Relaxed structures: CdGaAsS

In CdGaAsS, every Cd atom was replaced by Zn or Hg. Each began in the structure of CdGaAsS, and the atoms and the lattice relaxed within its symmetry.

CdGaAsS (R3m), relaxed in r2SCAN (our DFT code):
{"group": "R3m", "cell": {"a": 4.049, "c": 20.213}, "sites": [["As", "3a", 0, 0, 0.87], ["Cd", "3a", 0, 0, 0.9991], ["Ga", "3a", 0, 0, 0.4988], ["S", "3a", 0, 0, 0.3835]]}

CdGaAsS (R3m), relaxed in BEEF-vdW (VASP):
{"group": "R3m", "cell": {"a": 4.126, "c": 20.543}, "sites": [["As", "3a", 0, 0, 0.13], ["Cd", "3a", 0, 0, 0.0006], ["Ga", "3a", 0, 0, 0.5015], ["S", "3a", 0, 0, 0.6165]]}

CdGaAsS (R3m), relaxed in HISS (our DFT code):
{"group": "R3m", "cell": {"a": 4.032, "c": 20.11}, "sites": [["As", "3a", 0, 0, 0.8699], ["Cd", "3a", 0, 0, 0.9994], ["Ga", "3a", 0, 0, 0.4987], ["S", "3a", 0, 0, 0.3834]]}

CdGaAsS (R3m), relaxed in LDA (CP2K):
{"group": "R3m", "cell": {"a": 4.01, "c": 19.94}, "sites": [["As", "3a", 0, 0, 0.8704], ["Cd", "3a", 0, 0, 0.9992], ["Ga", "3a", 0, 0, 0.4989], ["S", "3a", 0, 0, 0.383]]}

ZnGaAsS (R3m), relaxed in r2SCAN (our DFT code):
{"group": "R3m", "cell": {"a": 3.922, "c": 19.157}, "sites": [["As", "3a", 0, 0, 0.8747], ["Ga", "3a", 0, 0, 0.4989], ["S", "3a", 0, 0, 0.3763], ["Zn", "3a", 0, 0, 0.0016]]}

ZnGaAsS (R3m), relaxed in BEEF-vdW (VASP):
{"group": "R3m", "cell": {"a": 3.993, "c": 19.485}, "sites": [["As", "3a", 0, 0, 0.1254], ["Ga", "3a", 0, 0, 0.5012], ["S", "3a", 0, 0, 0.6235], ["Zn", "3a", 0, 0, 0.9984]]}

ZnGaAsS (R3m), relaxed in HISS (our DFT code):
{"group": "R3m", "cell": {"a": 3.913, "c": 19.121}, "sites": [["As", "3a", 0, 0, 0.1257], ["Ga", "3a", 0, 0, 0.5012], ["S", "3a", 0, 0, 0.6232], ["Zn", "3a", 0, 0, 0.9984]]}

HgGaAsS (R3m), relaxed in PBEsol (our DFT code):
{"group": "R3m", "cell": {"a": 4.048, "c": 20.134}, "sites": [["As", "3a", 0, 0, 0.8703], ["Ga", "3a", 0, 0, 0.4993], ["Hg", "3a", 0, 0, 0.9969], ["S", "3a", 0, 0, 0.385]]}

HgGaAsS (R3m), relaxed in BEEF-vdW (VASP):
{"group": "R3m", "cell": {"a": 4.15, "c": 20.722}, "sites": [["As", "3a", 0, 0, 0.8697], ["Ga", "3a", 0, 0, 0.499], ["Hg", "3a", 0, 0, 0.9958], ["S", "3a", 0, 0, 0.387]]}

HgGaAsS (R3m), relaxed in HISS (our DFT code):
{"group": "R3m", "cell": {"a": 4.037, "c": 20.152}, "sites": [["As", "3a", 0, 0, 0.8702], ["Ga", "3a", 0, 0, 0.4992], ["Hg", "3a", 0, 0, 0.9964], ["S", "3a", 0, 0, 0.3856]]}

HgGaAsS (R3m), relaxed in HSE06 (VASP):
{"group": "R3m", "cell": {"a": 4.07, "c": 20.277}, "sites": [["As", "3a", 0, 0, 0.8701], ["Ga", "3a", 0, 0, 0.4993], ["Hg", "3a", 0, 0, 0.9964], ["S", "3a", 0, 0, 0.3858]]}

HgGaAsS (R3m), relaxed in LDA (CP2K):
{"group": "R3m", "cell": {"a": 4.018, "c": 19.992}, "sites": [["As", "3a", 0, 0, 0.1297], ["Ga", "3a", 0, 0, 0.5007], ["Hg", "3a", 0, 0, 0.0028], ["S", "3a", 0, 0, 0.6153]]}

ZnGaAsS (R3m), held on the lattice of CdGaAsS, relaxed in r2SCAN (our DFT code):
{"group": "R3m", "cell": {"a": 4.049, "c": 20.214}, "sites": [["As", "3a", 0, 0, 0.1255], ["Ga", "3a", 0, 0, 0.5012], ["S", "3a", 0, 0, 0.6225], ["Zn", "3a", 0, 0, 0.9992]]}

ZnGaAsS (R3m), held on the lattice of CdGaAsS, relaxed in PBEsol (our DFT code):
{"group": "R3m", "cell": {"a": 4.035, "c": 20.057}, "sites": [["As", "3a", 0, 0, 0.8748], ["Ga", "3a", 0, 0, 0.4986], ["S", "3a", 0, 0, 0.377], ["Zn", "3a", 0, 0, 0.0011]]}

ZnGaAsS (R3m), held on the lattice of CdGaAsS, relaxed in BEEF-vdW (VASP):
{"group": "R3m", "cell": {"a": 4.126, "c": 20.543}, "sites": [["As", "3a", 0, 0, 0.8744], ["Ga", "3a", 0, 0, 0.4986], ["S", "3a", 0, 0, 0.3777], ["Zn", "3a", 0, 0, 0.0008]]}

ZnGaAsS (R3m), held on the lattice of CdGaAsS, relaxed in HISS (our DFT code):
{"group": "R3m", "cell": {"a": 4.032, "c": 20.109}, "sites": [["As", "3a", 0, 0, 0.8739], ["Ga", "3a", 0, 0, 0.4986], ["S", "3a", 0, 0, 0.378], ["Zn", "3a", 0, 0, 0.0009]]}

ZnGaAsS (R3m), held on the lattice of CdGaAsS, relaxed in HSE06 (VASP):
{"group": "R3m", "cell": {"a": 4.06, "c": 20.222}, "sites": [["As", "3a", 0, 0, 0.8741], ["Ga", "3a", 0, 0, 0.4987], ["S", "3a", 0, 0, 0.3779], ["Zn", "3a", 0, 0, 0.0008]]}

ZnGaAsS (R3m), held on the lattice of CdGaAsS, relaxed in LDA (CP2K):
{"group": "R3m", "cell": {"a": 4.01, "c": 19.94}, "sites": [["As", "3a", 0, 0, 0.8749], ["Ga", "3a", 0, 0, 0.4985], ["S", "3a", 0, 0, 0.3767], ["Zn", "3a", 0, 0, 0.0013]]}
